Relaxed structures from a DFT study of these cases:
- MoCl5 adsorbed on a full inhibitor layer of benzaldehyde (bound by benzaldehyde → C7H5O* + ½ H2; 2.0 per nm²) on bare W(110)
- the reaction [C7H5O]* + MoCl5 → Cl* + [C7H5O]MoCl4* at a full inhibitor layer of benzaldehyde (bound by benzaldehyde → C7H5O* + ½ H2; 2.0 per nm²) on bare W(110)
- the reaction MoCl5 → MoCl4* + Cl* at a full inhibitor layer of benzaldehyde (bound by benzaldehyde → C7H5O* + ½ H2; 2.0 per nm²) on bare W(110)
- MoCl5 adsorbed on a full inhibitor layer of benzaldehyde (bound by benzaldehyde → C7H5O* + ½ H2; 2.0 per nm²), less one molecule per cell, on bare W(110)
- the reaction MoCl5 → MoCl4* + Cl* at a full inhibitor layer of benzaldehyde (bound by benzaldehyde → C7H5O* + ½ H2; 2.0 per nm²), less one molecule per cell, on bare W(110)

They can include metastable forms and reference structures, such as a clean host or a free molecule. Learned potentials proposed many of the starting structures, and made any amorphous part.

A slab (C21Cl5H15MoO3W84, net moment 2 μB), relaxed in r2SCAN+rVV10 with the first 42 atoms held:
129
Lattice="12.9382 0 0 -5.9863 11.47 0 0 0 27.5" pbc="T T F"
W 3.862 0.273 6
W 11.586 0.819 6
W 6.373 1.365 6
W 1.159 1.912 6
W 8.883 2.458 6
W 3.669 3.004 6
W -1.545 3.55 6
W 6.179 4.096 6
W 0.965 4.643 6
W 8.69 5.189 6
W 3.476 5.735 6
W -1.738 6.281 6
W 5.986 6.827 6
W 0.772 7.374 6
W 8.497 7.92 6
W 3.283 8.466 6
W -1.931 9.012 6
W 5.793 9.558 6
W 0.579 10.104 6
W -4.635 10.651 6
W 3.09 11.197 6
W 0 0 8.235
W 7.724 0.546 8.235
W 2.51 1.092 8.235
W 10.235 1.639 8.235
W 5.021 2.185 8.235
W -0.193 2.731 8.235
W 7.531 3.277 8.235
W 2.317 3.823 8.235
W 10.042 4.37 8.235
W 4.828 4.916 8.235
W -0.386 5.462 8.235
W 7.338 6.008 8.235
W 2.124 6.554 8.235
W -3.09 7.101 8.235
W 4.635 7.647 8.235
W -0.579 8.193 8.235
W 7.145 8.739 8.235
W 1.931 9.285 8.235
W -3.283 9.832 8.235
W 4.441 10.378 8.235
W -0.772 10.924 8.235
W 11.59 0.811 10.446
W -1.756 6.294 10.446
W 0.77 7.368 10.432
W -1.925 8.994 10.443
W 5.801 9.549 10.44
W -4.648 10.67 10.438
W 3.861 0.261 10.458
W 6.383 1.399 10.474
W 1.162 1.923 10.478
W 8.885 2.455 10.48
W 3.685 3.015 10.497
W -1.532 3.553 10.467
W 6.193 4.124 10.5
W 0.981 4.656 10.488
W 8.678 5.169 10.491
W 3.478 5.732 10.479
W 5.974 6.81 10.491
W 8.488 7.911 10.462
W 3.283 8.475 10.465
W 0.581 10.107 10.475
W 3.1 11.214 10.493
W 5.036 2.209 12.594
W -0.165 2.663 12.625
W -0.401 5.468 12.638
W 7.127 8.702 12.583
W 1.835 9.274 12.625
W -3.289 9.817 12.589
W -0.799 11.005 12.567
W 7.73 0.544 12.747
W 2.569 1.081 12.738
W 10.366 1.671 12.671
W 2.332 3.839 12.743
W 10.079 4.362 12.686
W 7.377 6.042 12.736
W 2.095 6.69 12.672
W -3.112 7.06 12.659
W 4.612 7.684 12.689
W -0.598 8.212 12.734
W 4.439 10.362 12.677
W -5.932 11.456 12.693
W 7.574 3.25 12.782
W 4.791 4.943 12.797
C 0.773 4.667 14.245
C -2.509 8.345 14.273
C 3.115 10.981 14.263
O 0.857 3.294 14.355
O 1.853 10.425 14.38
C -4.697 9.593 14.513
O -1.172 8.356 14.62
C -2.588 10.842 14.631
C 9.087 0.897 14.724
C 2.001 5.281 14.73
C -3.253 9.546 14.718
C 10.372 2.986 14.841
C 9.136 3.735 14.796
C 4.5 6.623 14.836
H 7.729 8.642 14.752
C -5.473 10.798 14.827
C 1.231 0.559 14.929
C 2.677 0.629 14.903
C 7.836 1.64 14.874
C 10.357 1.563 14.884
C 3.239 4.501 14.856
C 2.007 6.706 14.897
C 3.267 7.37 14.863
H -1.514 10.845 14.885
C 7.86 3.073 14.997
C 4.503 5.178 15.008
H -1.684 3.5 15.207
H 9.192 4.753 15.156
Cl 7.516 6.303 15.23
H 5.377 7.133 15.214
H 3.305 8.398 15.2
H 11.179 1.012 15.314
H 6.978 1.115 15.279
H 3.164 3.501 15.268
H 1.124 7.196 15.283
H 0.724 1.405 15.367
H 6.572 10.67 15.43
H 3.149 1.362 15.549
H 7.123 3.574 15.609
H 5.269 4.75 15.642
Cl -2.464 6.308 16.874
Cl 7.321 8.573 17.607
Mo 8.401 6.584 17.723
Cl 7.15 4.745 18.137
Cl 9.08 6.855 19.873

A slab (C21Cl5H15MoO3W84, net moment 2 μB), relaxed in r2SCAN+rVV10 with the first 42 atoms held:
129
Lattice="12.9382 0 0 -5.9863 11.47 0 0 0 27.5" pbc="T T F"
W 3.862 0.273 6
W 11.586 0.819 6
W 6.373 1.365 6
W 1.159 1.912 6
W 8.883 2.458 6
W 3.669 3.004 6
W -1.545 3.55 6
W 6.179 4.096 6
W 0.965 4.643 6
W 8.69 5.189 6
W 3.476 5.735 6
W -1.738 6.281 6
W 5.986 6.827 6
W 0.772 7.374 6
W 8.497 7.92 6
W 3.283 8.466 6
W -1.931 9.012 6
W 5.793 9.558 6
W 0.579 10.104 6
W -4.635 10.651 6
W 3.09 11.197 6
W 0 0 8.235
W 7.724 0.546 8.235
W 2.51 1.092 8.235
W 10.235 1.639 8.235
W 5.021 2.185 8.235
W -0.193 2.731 8.235
W 7.531 3.277 8.235
W 2.317 3.823 8.235
W 10.042 4.37 8.235
W 4.828 4.916 8.235
W -0.386 5.462 8.235
W 7.338 6.008 8.235
W 2.124 6.554 8.235
W -3.09 7.101 8.235
W 4.635 7.647 8.235
W -0.579 8.193 8.235
W 7.145 8.739 8.235
W 1.931 9.285 8.235
W -3.283 9.832 8.235
W 4.441 10.378 8.235
W -0.772 10.924 8.235
W 11.59 0.811 10.445
W -1.756 6.294 10.446
W 0.77 7.368 10.432
W -1.925 8.994 10.443
W 5.8 9.549 10.44
W -4.647 10.669 10.438
W 3.861 0.261 10.458
W 6.383 1.4 10.474
W 1.163 1.923 10.478
W 8.885 2.455 10.48
W 3.686 3.016 10.497
W -1.532 3.553 10.467
W 6.194 4.125 10.501
W 0.981 4.656 10.488
W 8.678 5.169 10.491
W 3.479 5.732 10.479
W 5.974 6.81 10.491
W 8.488 7.911 10.463
W 3.284 8.474 10.465
W 0.581 10.107 10.474
W 3.1 11.214 10.493
W 5.035 2.208 12.595
W -0.166 2.663 12.624
W -0.401 5.467 12.638
W 7.128 8.703 12.585
W 1.836 9.273 12.624
W -3.287 9.817 12.59
W -0.797 11.004 12.564
W 7.73 0.544 12.748
W 2.569 1.081 12.737
W 10.366 1.67 12.671
W 2.335 3.838 12.742
W 10.078 4.361 12.686
W 7.378 6.044 12.739
W 2.095 6.689 12.672
W -3.112 7.06 12.659
W 4.613 7.684 12.69
W -0.598 8.212 12.734
W 4.439 10.362 12.677
W -5.933 11.457 12.691
W 7.573 3.25 12.782
W 4.791 4.943 12.798
C 0.774 4.666 14.245
C -2.507 8.345 14.272
C 3.114 10.978 14.263
O 0.856 3.293 14.355
O 1.852 10.422 14.38
C -4.697 9.59 14.512
O -1.17 8.355 14.621
C -2.59 10.838 14.639
C 9.086 0.894 14.724
C 2.002 5.279 14.729
C -3.253 9.544 14.719
C 10.37 2.984 14.839
C 9.132 3.731 14.791
C 4.501 6.622 14.836
H 7.728 8.64 14.751
C -5.475 10.795 14.825
C 1.229 0.556 14.926
C 2.675 0.625 14.904
C 7.834 1.636 14.876
C 10.355 1.561 14.884
C 3.24 4.499 14.857
C 2.008 6.704 14.897
C 3.268 7.369 14.862
H -1.516 10.844 14.891
C 7.856 3.069 14.997
C 4.504 5.178 15.01
H 9.187 4.75 15.149
H -1.688 3.5 15.206
Cl 7.52 6.306 15.241
H 5.377 7.132 15.217
H 3.305 8.397 15.2
H 11.177 1.011 15.316
H 6.976 1.11 15.279
H 3.165 3.499 15.268
H 1.125 7.193 15.285
H 0.721 1.402 15.365
H 6.57 10.666 15.426
H 3.146 1.362 15.546
H 7.12 3.57 15.61
H 5.27 4.75 15.644
Cl -2.412 6.258 16.823
Cl 7.439 8.575 17.634
Mo 8.476 6.563 17.718
Cl 7.199 4.746 18.149
Cl 9.213 6.807 19.853

A slab (C21Cl5H15MoO3W84, net moment 0.8 μB), relaxed in r2SCAN+rVV10 with the first 42 atoms held:
129
Lattice="12.9382 0 0 -5.9863 11.47 0 0 0 27.5" pbc="T T F"
W 3.862 0.273 6
W 11.586 0.819 6
W 6.373 1.365 6
W 1.159 1.912 6
W 8.883 2.458 6
W 3.669 3.004 6
W -1.545 3.55 6
W 6.179 4.096 6
W 0.965 4.643 6
W 8.69 5.189 6
W 3.476 5.735 6
W -1.738 6.281 6
W 5.986 6.827 6
W 0.772 7.374 6
W 8.497 7.92 6
W 3.283 8.466 6
W -1.931 9.012 6
W 5.793 9.558 6
W 0.579 10.104 6
W -4.635 10.651 6
W 3.09 11.197 6
W 0 0 8.235
W 7.724 0.546 8.235
W 2.51 1.092 8.235
W 10.235 1.639 8.235
W 5.021 2.185 8.235
W -0.193 2.731 8.235
W 7.531 3.277 8.235
W 2.317 3.823 8.235
W 10.042 4.37 8.235
W 4.828 4.916 8.235
W -0.386 5.462 8.235
W 7.338 6.008 8.235
W 2.124 6.554 8.235
W -3.09 7.101 8.235
W 4.635 7.647 8.235
W -0.579 8.193 8.235
W 7.145 8.739 8.235
W 1.931 9.285 8.235
W -3.283 9.832 8.235
W 4.441 10.378 8.235
W -0.772 10.924 8.235
W 11.589 0.809 10.418
W -1.551 3.557 10.448
W -1.766 6.275 10.405
W 0.78 7.38 10.45
W 5.819 9.543 10.441
W 3.851 0.273 10.512
W 6.36 1.386 10.475
W 1.15 1.924 10.48
W 8.868 2.467 10.453
W 3.665 3.003 10.507
W 6.143 4.084 10.493
W 0.972 4.648 10.478
W 8.671 5.195 10.494
W 3.47 5.726 10.475
W 5.994 6.819 10.493
W 8.526 7.938 10.474
W 3.313 8.481 10.46
W -1.922 9.002 10.47
W 0.617 10.123 10.48
W -4.621 10.636 10.472
W 3.099 11.203 10.477
W -0.587 8.08 12.525
W -0.002 0.063 12.601
W 10.266 1.675 12.57
W -0.231 2.699 12.626
W 7.328 6.043 12.578
W 2.128 6.688 12.645
W 7.684 0.687 12.689
W 2.543 1.049 12.718
W 7.547 3.29 12.746
W 2.279 3.819 12.744
W 10.082 4.395 12.702
W -0.391 5.466 12.663
W 4.611 7.658 12.682
W 7.109 8.689 12.709
W 1.955 9.38 12.673
W 4.53 10.408 12.668
W -0.728 10.927 12.704
W 4.983 2.134 12.771
W 4.769 4.933 12.773
W -3.044 7.093 12.76
W -3.241 9.808 12.805
C 9.528 0.104 14.163
C 0.754 4.617 14.247
O 2.295 10.923 14.226
O 0.815 3.241 14.377
Cl 0.277 9.266 14.41
C 9.452 1.459 14.721
C 1.99 5.248 14.697
C -3.226 8.534 14.69
C -4.424 9.365 14.68
C -4.172 10.822 14.721
C 0.605 0.188 14.751
C 8.079 2.002 14.769
C 10.566 2.364 14.797
C 4.519 6.566 14.814
C 2.01 6.676 14.833
O -3.352 7.21 14.778
C 3.288 7.338 14.798
C 6.276 11.001 14.821
C 3.2 4.473 14.854
C 7.863 3.409 14.977
C 10.316 3.802 14.963
C 8.997 4.284 14.995
C 4.472 5.133 14.997
C 7.249 8.737 14.965
C 6.126 9.578 14.972
Mo 4.038 0.056 15.055
Cl 5.051 2.248 15.116
H 11.458 0.107 15.243
H 7.329 1.347 15.211
H 11.522 2.009 15.16
H 5.4 7.041 15.228
H 3.304 8.348 15.193
H 0.709 1.132 15.276
H 3.1 3.479 15.275
H 8.843 5.311 15.304
H 1.158 7.154 15.291
H -1.837 4.418 15.381
H 5.196 9.22 15.395
H 6.983 3.723 15.518
H 7.268 7.784 15.479
H 5.218 4.69 15.642
H -3.669 11.091 15.728
Cl -2.136 9.172 16.068
Cl -0.107 11.337 16.652
Cl 2.805 1.215 16.986

A slab (C21Cl5H15MoO3W84, net moment 1.9 μB), relaxed in r2SCAN+rVV10 with the first 42 atoms held:
129
Lattice="12.9382 0 0 -5.9863 11.47 0 0 0 27.5" pbc="T T F"
W 3.862 0.273 6
W 11.586 0.819 6
W 6.373 1.365 6
W 1.159 1.912 6
W 8.883 2.458 6
W 3.669 3.004 6
W -1.545 3.55 6
W 6.179 4.096 6
W 0.965 4.643 6
W 8.69 5.189 6
W 3.476 5.735 6
W -1.738 6.281 6
W 5.986 6.827 6
W 0.772 7.374 6
W 8.497 7.92 6
W 3.283 8.466 6
W -1.931 9.012 6
W 5.793 9.558 6
W 0.579 10.104 6
W -4.635 10.651 6
W 3.09 11.197 6
W 0 0 8.235
W 7.724 0.546 8.235
W 2.51 1.092 8.235
W 10.235 1.639 8.235
W 5.021 2.185 8.235
W -0.193 2.731 8.235
W 7.531 3.277 8.235
W 2.317 3.823 8.235
W 10.042 4.37 8.235
W 4.828 4.916 8.235
W -0.386 5.462 8.235
W 7.338 6.008 8.235
W 2.124 6.554 8.235
W -3.09 7.101 8.235
W 4.635 7.647 8.235
W -0.579 8.193 8.235
W 7.145 8.739 8.235
W 1.931 9.285 8.235
W -3.283 9.832 8.235
W 4.441 10.378 8.235
W -0.772 10.924 8.235
W 3.857 0.262 10.446
W 0.764 7.362 10.437
W 8.496 7.937 10.45
W 5.805 9.558 10.445
W -4.654 10.678 10.436
W 11.587 0.825 10.464
W 6.383 1.388 10.464
W 1.15 1.931 10.481
W 8.878 2.454 10.483
W 3.689 3.007 10.471
W -1.531 3.568 10.521
W 6.186 4.102 10.461
W 0.987 4.659 10.464
W 8.689 5.186 10.505
W 3.492 5.729 10.461
W -1.752 6.29 10.501
W 5.982 6.813 10.477
W 3.292 8.464 10.467
W -1.932 8.984 10.464
W 0.584 10.107 10.471
W 3.105 11.212 10.498
W 5.025 2.187 12.568
W 7.37 6.043 12.598
W 7.14 8.687 12.602
W 1.844 9.254 12.614
W -3.304 9.858 12.587
W -0.809 11.023 12.559
W 0.031 0.002 12.684
W 10.328 1.681 12.701
W -0.109 2.76 12.671
W 7.516 3.261 12.749
W 2.337 3.834 12.663
W -0.372 5.495 12.711
W 2.108 6.638 12.671
W 4.646 7.664 12.685
W -0.58 8.267 12.715
W 4.448 10.353 12.691
W 7.724 0.517 12.765
W 2.541 1.128 12.759
W 9.998 4.3 12.77
W 4.827 4.926 12.762
W -3.154 7.103 12.783
C 0.763 4.387 14.278
C -2.562 8.519 14.275
C 3.077 10.881 14.275
O 1.835 10.294 14.393
Cl -2.008 5.763 14.524
C -4.762 9.715 14.511
C 2.06 5.088 14.566
O -1.226 8.516 14.584
C -3.32 9.678 14.735
C -2.649 10.963 14.658
C 1.177 0.692 14.843
C 8.999 0.783 14.756
C 10.095 2.966 14.829
C 3.32 4.341 14.775
C 2.077 6.518 14.832
C 4.587 6.466 14.801
C 3.333 7.205 14.807
H 7.668 8.75 14.75
C -5.538 10.924 14.809
C 2.627 0.749 14.904
C 7.712 1.421 14.921
C 10.223 1.537 14.874
C 8.803 3.635 14.885
H -1.579 10.957 14.916
C 7.605 2.854 15.006
C 4.56 5.033 14.981
H 3.257 3.341 15.184
H 5.46 6.965 15.21
H 3.339 8.212 15.209
H 6.891 0.828 15.305
H 0.665 1.539 15.27
H 10.933 3.487 15.257
O 0.198 3.619 15.299
H 8.772 4.616 15.34
H 1.227 6.963 15.329
H 11.049 1.109 15.429
H 6.535 10.833 15.457
H 3.065 1.462 15.593
H 6.786 3.274 15.573
H 5.319 4.576 15.599
Mo -0.065 3.841 17.202
Cl -0.017 6.216 17.163
Cl -0.311 1.486 17.536
Cl 10.742 4.064 18.021
Cl 1.929 3.797 18.293

A slab (C21Cl5H15MoO3W84, net moment 1.9 μB), relaxed in r2SCAN+rVV10 with the first 42 atoms held:
129
Lattice="12.9382 0 0 -5.9863 11.47 0 0 0 27.5" pbc="T T F"
W 3.862 0.273 6
W 11.586 0.819 6
W 6.373 1.365 6
W 1.159 1.912 6
W 8.883 2.458 6
W 3.669 3.004 6
W -1.545 3.55 6
W 6.179 4.096 6
W 0.965 4.643 6
W 8.69 5.189 6
W 3.476 5.735 6
W -1.738 6.281 6
W 5.986 6.827 6
W 0.772 7.374 6
W 8.497 7.92 6
W 3.283 8.466 6
W -1.931 9.012 6
W 5.793 9.558 6
W 0.579 10.104 6
W -4.635 10.651 6
W 3.09 11.197 6
W 0 0 8.235
W 7.724 0.546 8.235
W 2.51 1.092 8.235
W 10.235 1.639 8.235
W 5.021 2.185 8.235
W -0.193 2.731 8.235
W 7.531 3.277 8.235
W 2.317 3.823 8.235
W 10.042 4.37 8.235
W 4.828 4.916 8.235
W -0.386 5.462 8.235
W 7.338 6.008 8.235
W 2.124 6.554 8.235
W -3.09 7.101 8.235
W 4.635 7.647 8.235
W -0.579 8.193 8.235
W 7.145 8.739 8.235
W 1.931 9.285 8.235
W -3.283 9.832 8.235
W 4.441 10.378 8.235
W -0.772 10.924 8.235
W 3.85 0.261 10.446
W 6.371 1.389 10.441
W 6.179 4.104 10.442
W -4.65 10.677 10.44
W 11.591 0.82 10.466
W 1.144 1.931 10.489
W 8.878 2.457 10.456
W 3.682 3.002 10.471
W -1.537 3.56 10.527
W 0.981 4.659 10.474
W 8.695 5.193 10.488
W 3.49 5.728 10.462
W -1.745 6.295 10.498
W 5.987 6.815 10.471
W 0.777 7.377 10.467
W 8.5 7.939 10.453
W 3.291 8.464 10.486
W -1.925 8.982 10.467
W 5.803 9.559 10.456
W 0.575 10.112 10.466
W 3.105 11.198 10.486
W 5.036 2.177 12.557
W 7.375 6.026 12.596
W 7.148 8.686 12.605
W -3.285 9.848 12.593
W -0.788 10.994 12.587
W 7.668 0.565 12.666
W 10.249 1.662 12.72
W -0.132 2.739 12.698
W 7.528 3.299 12.676
W 2.33 3.821 12.664
W 10.016 4.267 12.705
W 4.834 4.905 12.742
W -0.373 5.488 12.73
W 2.127 6.622 12.688
W 4.665 7.632 12.691
W -0.569 8.26 12.736
W 1.867 9.29 12.734
W 4.451 10.345 12.678
W -5.943 11.469 12.703
W 2.548 1.121 12.762
W -3.147 7.077 12.777
C 0.754 4.414 14.279
C -2.553 8.478 14.28
C 3.073 10.5 14.309
Cl -2.091 5.655 14.535
C -4.742 9.7 14.516
C 2.072 5.06 14.599
O -1.223 8.447 14.609
C 8.824 0.421 14.727
H 7.678 8.738 14.747
C -3.299 9.646 14.737
O 2.152 9.596 14.71
C -2.616 10.927 14.65
C 9.584 2.761 14.846
C 3.306 4.271 14.777
C 4.68 6.321 14.805
C 2.162 6.496 14.834
C 3.464 7.114 14.776
C -5.506 10.914 14.827
C 1.22 0.673 14.875
C 2.67 0.718 14.907
C 7.458 0.819 14.899
C 9.92 1.356 14.874
C 7.157 2.236 14.934
H -1.548 10.908 14.915
C 8.189 3.202 14.953
C 4.583 4.897 14.972
H 3.21 3.26 15.153
O 0.133 3.59 15.226
H 5.57 6.784 15.214
H 3.507 8.119 15.175
H 6.771 0.096 15.322
H 0.715 1.518 15.315
H 6.167 2.524 15.28
H 10.304 3.391 15.347
H 10.804 1.049 15.421
H 8.006 4.163 15.419
H 1.357 6.993 15.359
H 6.561 10.83 15.466
H 3.124 1.423 15.596
H 5.34 4.391 15.555
Mo -0.205 3.779 17.125
Cl 0.003 6.137 17.111
Cl -0.612 1.437 17.398
Cl 10.608 4.123 17.921
Cl 1.721 3.581 18.307

A slab (C21H15O3W84), relaxed in r2SCAN+rVV10 with the first 42 atoms held:
123
Lattice="12.9382 0 0 -5.9863 11.47 0 0 0 22.5" pbc="T T F"
W 3.862 0.273 6
W 11.586 0.819 6
W 6.373 1.365 6
W 1.159 1.912 6
W 8.883 2.458 6
W 3.669 3.004 6
W -1.545 3.55 6
W 6.179 4.096 6
W 0.965 4.643 6
W 8.69 5.189 6
W 3.476 5.735 6
W -1.738 6.281 6
W 5.986 6.827 6
W 0.772 7.374 6
W 8.497 7.92 6
W 3.283 8.466 6
W -1.931 9.012 6
W 5.793 9.558 6
W 0.579 10.104 6
W -4.635 10.651 6
W 3.09 11.197 6
W 0 0 8.235
W 7.724 0.546 8.235
W 2.51 1.092 8.235
W 10.235 1.639 8.235
W 5.021 2.185 8.235
W -0.193 2.731 8.235
W 7.531 3.277 8.235
W 2.317 3.823 8.235
W 10.042 4.37 8.235
W 4.828 4.916 8.235
W -0.386 5.462 8.235
W 7.338 6.008 8.235
W 2.124 6.554 8.235
W -3.09 7.101 8.235
W 4.635 7.647 8.235
W -0.579 8.193 8.235
W 7.145 8.739 8.235
W 1.931 9.285 8.235
W -3.283 9.832 8.235
W 4.441 10.378 8.235
W -0.772 10.924 8.235
W 6.372 1.386 10.448
W 6.176 4.104 10.445
W -1.749 6.302 10.445
W 3.853 0.253 10.456
W 11.6 0.827 10.478
W 1.152 1.918 10.479
W 8.878 2.461 10.459
W 3.678 2.993 10.47
W -1.549 3.551 10.5
W 0.961 4.647 10.479
W 8.682 5.184 10.472
W 3.484 5.731 10.459
W 5.979 6.816 10.476
W 0.782 7.384 10.459
W 8.498 7.931 10.461
W 3.291 8.467 10.497
W -1.919 8.992 10.456
W 5.804 9.554 10.456
W 0.578 10.109 10.477
W -4.648 10.673 10.454
W 3.107 11.2 10.492
W 5.038 2.168 12.564
W 2.355 3.809 12.632
W -0.419 5.463 12.644
W 7.373 6.022 12.611
W 7.142 8.677 12.618
W -3.277 9.822 12.606
W -0.781 10.969 12.603
W 0.052 0.008 12.726
W 7.676 0.567 12.678
W 10.25 1.681 12.721
W 7.52 3.304 12.681
W 10.059 4.357 12.669
W 4.838 4.904 12.737
W 2.12 6.627 12.683
W -3.122 7.044 12.683
W 4.645 7.62 12.71
W -0.582 8.208 12.748
W 4.461 10.353 12.673
W 2.556 1.096 12.763
W -0.168 2.716 12.794
W 1.875 9.3 12.766
C 0.573 4.447 14.252
C -2.522 8.318 14.299
C 3.128 10.585 14.318
C -4.7 9.594 14.529
C 1.916 5.004 14.624
O -1.186 8.321 14.638
C 8.874 0.519 14.725
C 9.524 2.918 14.749
H 7.714 8.629 14.737
C -3.257 9.523 14.741
O 2.218 9.67 14.736
C -2.575 10.807 14.659
O 0.118 3.284 14.765
C 3.122 4.2 14.803
C 4.554 6.228 14.83
C 2.031 6.447 14.836
C 3.352 7.047 14.792
C 2.708 0.604 14.922
C 7.493 0.869 14.909
C 9.943 1.514 14.86
C 8.112 3.279 14.936
C -5.462 10.81 14.853
H -1.502 10.791 14.913
C 1.261 0.561 14.961
C 7.131 2.267 14.955
C 4.429 4.801 14.97
H 10.244 3.649 15.133
H 3.005 3.181 15.152
H 3.409 8.051 15.194
H 6.836 0.114 15.322
H 6.129 2.512 15.298
H 5.444 6.674 15.26
H 1.224 6.977 15.324
H 10.833 1.265 15.426
H 0.772 1.42 15.396
H 7.889 4.248 15.364
H 6.567 10.702 15.436
H 3.195 1.317 15.579
H 5.174 4.286 15.561

A slab (C14Cl5H10MoO2W84, net moment 0.9 μB), relaxed in r2SCAN+rVV10 with the first 42 atoms held:
116
Lattice="12.9382 0 0 -5.9863 11.47 0 0 0 25" pbc="T T F"
W 3.862 0.273 6
W 11.586 0.819 6
W 6.373 1.365 6
W 1.159 1.912 6
W 8.883 2.458 6
W 3.669 3.004 6
W -1.545 3.55 6
W 6.179 4.096 6
W 0.965 4.643 6
W 8.69 5.189 6
W 3.476 5.735 6
W -1.738 6.281 6
W 5.986 6.827 6
W 0.772 7.374 6
W 8.497 7.92 6
W 3.283 8.466 6
W -1.931 9.012 6
W 5.793 9.558 6
W 0.579 10.104 6
W -4.635 10.651 6
W 3.09 11.197 6
W 0 0 8.235
W 7.724 0.546 8.235
W 2.51 1.092 8.235
W 10.235 1.639 8.235
W 5.021 2.185 8.235
W -0.193 2.731 8.235
W 7.531 3.277 8.235
W 2.317 3.823 8.235
W 10.042 4.37 8.235
W 4.828 4.916 8.235
W -0.386 5.462 8.235
W 7.338 6.008 8.235
W 2.124 6.554 8.235
W -3.09 7.101 8.235
W 4.635 7.647 8.235
W -0.579 8.193 8.235
W 7.145 8.739 8.235
W 1.931 9.285 8.235
W -3.283 9.832 8.235
W 4.441 10.378 8.235
W -0.772 10.924 8.235
W 11.591 0.801 10.444
W 6.367 1.386 10.447
W 6.178 4.088 10.435
W 0.784 7.396 10.444
W 5.81 9.532 10.448
W -4.646 10.671 10.441
W 3.861 0.28 10.477
W 1.149 1.931 10.481
W 8.878 2.458 10.491
W 3.661 3.014 10.494
W -1.546 3.541 10.491
W 0.974 4.675 10.481
W 8.687 5.18 10.46
W 3.478 5.744 10.483
W -1.732 6.283 10.49
W 5.979 6.808 10.461
W 8.514 7.919 10.459
W 3.28 8.466 10.51
W -1.915 8.998 10.455
W 0.587 10.121 10.505
W 3.092 11.194 10.507
W 10.3 1.569 12.623
W -0.203 2.743 12.594
W -0.406 5.499 12.578
W 7.385 6.036 12.588
W 7.165 8.664 12.585
W -3.27 9.841 12.594
W -0.812 11.041 12.618
W 7.617 0.651 12.735
W 5.003 2.208 12.652
W 7.612 3.26 12.655
W 2.273 3.901 12.745
W 4.883 4.916 12.656
W 2.085 6.64 12.716
W -3.124 7.05 12.7
W -0.585 8.259 12.716
W 1.903 9.332 12.719
W 4.539 10.336 12.67
W -5.921 11.442 12.684
W 2.521 1.151 12.761
W 10.045 4.4 12.825
W 4.661 7.606 12.773
C 3.547 11.428 14.219
C -2.538 8.356 14.285
O 2.24 10.853 14.252
C -4.711 9.639 14.506
O -1.2 8.354 14.609
C -2.581 10.845 14.647
C 9.564 1.315 14.742
C 8.308 2.131 14.711
H 7.705 8.68 14.729
C -3.267 9.565 14.728
Cl 5.172 3.546 14.839
C 8.502 3.607 14.765
C -5.477 10.858 14.828
C 1.261 0.605 14.933
C 2.701 0.639 14.91
C 10.841 1.949 14.882
Mo 3.563 5.615 14.885
H -1.507 10.841 14.907
C 10.941 3.376 15.081
C 9.805 4.188 15.089
Cl 1.723 7.155 15.116
H 11.67 1.33 15.189
Cl 1.957 3.807 15.178
H 7.682 4.165 15.211
Cl 4.913 7.668 15.192
H 7.493 1.769 15.339
H 0.781 1.467 15.38
H -1.06 3.784 15.444
H 6.572 10.739 15.441
H 3.196 1.409 15.491
H 9.846 5.164 15.553
Cl 3.863 5.43 17.255
